Computed properties of Rb4MgP2 (R-3m)

This crystal was modelled from Rb4BeP2 (R-3m; itself a constructed crystal) by replacing Be by Mg.

Method
The geometry is from r2SCAN (VASP, 450 eV cutoff) under symmetry constraints. Single-point runs followed with the hybrid HSE06 (Quantum ESPRESSO).

Computing times, on virtual CPUs of a shared AMD EPYC server
Method | k-points | One run
r2SCAN (VASP) | 5×5×5 | not given
revTPSS (VASP) | 5×5×5 | not given
HSE06 (Quantum ESPRESSO) | 3×3×3 | 15 min on 8 CPUs
One run is the wall time to compute the 7-atom cell from scratch, at fixed geometry with those k-points, plus any analysis of its bands, orbitals and charges, which differs between methods.

The formation energy's elemental references include orthorhombic P. For the thermal conductivity, force constants were fitted to randomly displaced supercells, with k-meshes of their own, for the phonons' Boltzmann equation with three-phonon, four-phonon and isotope scattering. The crystal is perfect, ordered and at its 0 K volume, and conduction and scattering by electrons are left out. With r2SCAN or PBEsol, half of about 90 measured crystals came within a fifth and nine in ten within a factor of 2, not counting the softest and most anharmonic, for which no value is given. Heat that tunnels between modes is added, by Wigner's formula. Where no program gave Born charges under r2SCAN, PBEsol's were used, which in eleven tests changed a value by up to 4%. Where vibrations are sensitive to thermal motion, as here, PBEsol has typically come out a sixth too low. A learned potential lacks long-range dipole forces, and is typically 10 to 25% from DFT.

Properties
Property | Method and value
Band gap (eV) | r2SCAN gives 0.73, HSE06 gives 0.98
Formation energy (eV/atom) | r2SCAN gives −0.436
Volume per atom (Å³) | r2SCAN gives 41.19
Mean lattice thermal conductivity at 300 K (W/(m K)) | r2SCAN gives 0.835

In r2SCAN the gap is indirect; the valence edge is mainly P p; the conduction edge is mainly P s and Rb s. WC in the program GPAW disagrees on the band gap, giving 0.40 eV. PBEsol in the program Quantum ESPRESSO disagrees on the band gap, giving 0.41 eV.

Stability
At 0 K, r2SCAN finds no imaginary vibration at the zone centre.

Structure
The crystal is trigonal (R-3m). Its primitive cell in extended XYZ format, in Å:
7
Lattice="3.003 5.2014 0 -3.003 5.2014 0 0 -3.4676 9.2299" pbc="T T T"
Mg 0 0 0
P 0 0 2.379
P 0 6.935 6.851
Rb 0 0 5.79
Rb 0 6.935 3.439
Rb 0 3.468 1.706
Rb 0 3.468 7.523